Relaxed point defects in La9Pt26B10 (I4mm)

Each is one defect in a periodic cell, named by the atoms that it adds and removes. Nearby atoms may have rearranged, and its site needn't be the most stable one. Unless it was free, the lattice is the bulk crystal's, which may come from another functional.

One interstitial C atom (B40CLa36Pt104), relaxed in r2SCAN with the lattice free:
181
Lattice="-8.0554 8.0554 0.0004 -16.1115 8.0546 0.0006 -2.015 2.015 46.4498" pbc="T T T"
C -20.138 12.089 0.074
B -20.138 12.089 1.535
B -24.167 16.117 1.643
B -12.084 8.062 1.701
B -16.111 12.09 1.701
Pt -8.055 6.061 2.528
Pt -14.109 8.062 2.528
Pt -10.058 8.063 2.528
Pt -16.112 10.064 2.528
Pt -6.071 4.034 2.612
Pt -12.083 10.046 2.613
Pt -18.094 12.089 2.613
Pt -20.138 14.133 2.613
B -10.074 6.043 3.649
B -14.092 10.08 3.649
B -22.148 14.099 3.649
B -18.13 10.081 3.651
La -12.083 8.062 5.245
La -20.138 12.089 5.192
La -16.111 12.089 5.246
La -24.166 16.117 5.189
Pt -10.068 6.049 5.762
Pt -18.123 10.074 5.764
Pt -14.098 10.075 5.763
Pt -22.154 14.104 5.762
Pt -6.041 4.034 7.844
Pt -8.054 6.051 7.842
Pt -14.1 8.061 7.843
Pt -10.066 8.062 7.843
Pt -16.111 10.073 7.843
Pt -12.083 10.076 7.845
Pt -18.124 12.089 7.845
Pt -20.138 14.103 7.845
B -10.065 6.051 8.787
B -18.122 10.072 8.787
B -14.1 10.072 8.787
B -22.155 14.105 8.787
La -12.082 8.062 10.339
La -20.139 12.089 10.341
La -16.11 12.089 10.339
La -24.166 16.117 10.351
Pt -10.069 6.047 10.913
Pt -18.126 10.076 10.913
Pt -14.096 10.076 10.913
Pt -22.151 14.102 10.913
Pt -6.041 4.034 12.987
Pt -8.055 6.049 12.987
Pt -14.098 8.062 12.987
Pt -10.068 8.062 12.987
Pt -16.111 10.075 12.987
Pt -12.083 10.076 12.987
Pt -18.125 12.089 12.988
Pt -20.138 14.103 12.988
B -10.069 6.048 13.945
B -18.124 10.075 13.945
B -14.096 10.076 13.945
B -22.152 14.103 13.946
La -12.083 8.062 15.487
La -20.139 12.089 15.487
La -16.11 12.089 15.488
La -24.166 16.117 15.49
Pt -10.068 6.048 16.074
Pt -18.125 10.075 16.075
Pt -14.097 10.075 16.074
Pt -22.153 14.103 16.075
Pt -6.042 4.034 18.146
Pt -8.055 6.048 18.146
Pt -14.097 8.062 18.146
Pt -10.069 8.062 18.146
Pt -16.111 10.076 18.146
Pt -12.083 10.076 18.146
Pt -18.125 12.089 18.146
Pt -20.138 14.104 18.146
B -10.069 6.048 19.101
B -18.125 10.075 19.101
B -14.097 10.076 19.101
B -22.152 14.103 19.101
La -12.083 8.062 20.643
La -20.139 12.089 20.644
La -16.111 12.09 20.644
La -24.166 16.117 20.644
Pt -10.069 6.048 21.23
Pt -18.125 10.075 21.23
Pt -14.097 10.076 21.23
Pt -22.152 14.103 21.229
Pt -6.041 4.034 23.302
Pt -8.055 6.048 23.303
Pt -14.097 8.061 23.303
Pt -10.069 8.062 23.302
Pt -16.111 10.075 23.303
Pt -12.083 10.076 23.302
Pt -18.125 12.089 23.303
Pt -20.138 14.103 23.303
B -10.069 6.048 24.255
B -18.125 10.075 24.255
B -14.096 10.076 24.255
B -22.152 14.102 24.256
La -12.083 8.062 25.798
La -20.138 12.089 25.798
La -16.111 12.09 25.799
La -24.166 16.117 25.798
Pt -10.069 6.048 26.383
Pt -18.125 10.075 26.383
Pt -14.097 10.076 26.383
Pt -22.152 14.103 26.384
Pt -6.041 4.035 28.457
Pt -8.055 6.048 28.457
Pt -14.097 8.062 28.457
Pt -10.069 8.062 28.456
Pt -16.111 10.076 28.456
Pt -12.083 10.076 28.456
Pt -18.125 12.09 28.456
Pt -20.139 14.103 28.457
B -10.069 6.048 29.409
B -18.125 10.075 29.409
B -14.097 10.076 29.409
B -22.152 14.103 29.41
La -12.083 8.063 30.951
La -20.138 12.089 30.952
La -16.111 12.089 30.952
La -24.166 16.117 30.952
Pt -10.069 6.048 31.539
Pt -18.125 10.075 31.54
Pt -14.097 10.076 31.539
Pt -22.152 14.103 31.541
Pt -6.041 4.035 33.613
Pt -8.055 6.049 33.613
Pt -14.097 8.062 33.614
Pt -10.069 8.062 33.613
Pt -16.111 10.076 33.614
Pt -12.083 10.076 33.613
Pt -18.125 12.09 33.613
Pt -20.139 14.103 33.614
B -10.069 6.048 34.569
B -18.125 10.076 34.567
B -14.097 10.076 34.569
B -22.153 14.103 34.568
La -12.084 8.063 36.109
La -20.139 12.09 36.11
La -16.112 12.09 36.109
La -24.167 16.117 36.111
Pt -10.07 6.049 36.698
Pt -18.125 10.076 36.694
Pt -14.097 10.077 36.698
Pt -22.153 14.103 36.695
Pt -6.042 4.038 38.771
Pt -8.053 6.049 38.772
Pt -14.098 8.06 38.772
Pt -10.07 8.061 38.764
Pt -16.11 10.076 38.764
Pt -12.085 10.076 38.764
Pt -18.125 12.092 38.764
Pt -20.142 14.104 38.772
B -10.07 6.049 39.735
B -18.125 10.076 39.73
B -14.098 10.077 39.736
B -22.153 14.103 39.744
La -12.077 8.068 41.25
La -20.134 12.084 41.248
La -16.117 12.084 41.25
La -24.173 16.124 41.249
Pt -10.069 6.048 41.873
Pt -18.126 10.076 41.88
Pt -14.097 10.076 41.873
Pt -22.153 14.104 41.886
Pt -6.041 4.054 43.942
Pt -8.036 6.049 43.941
Pt -14.098 8.043 43.941
Pt -20.159 14.103 43.942
Pt -10.069 8.08 43.987
Pt -16.129 10.075 43.987
Pt -12.066 10.077 43.986
Pt -18.125 12.072 43.986
B -10.069 6.048 44.619
B -14.097 10.076 44.62
B -18.125 10.076 44.833
B -22.154 14.105 45.036
La -12.11 8.036 46.385
La -20.166 12.117 46.386
La -16.084 12.117 46.386
La -24.14 16.09 46.387
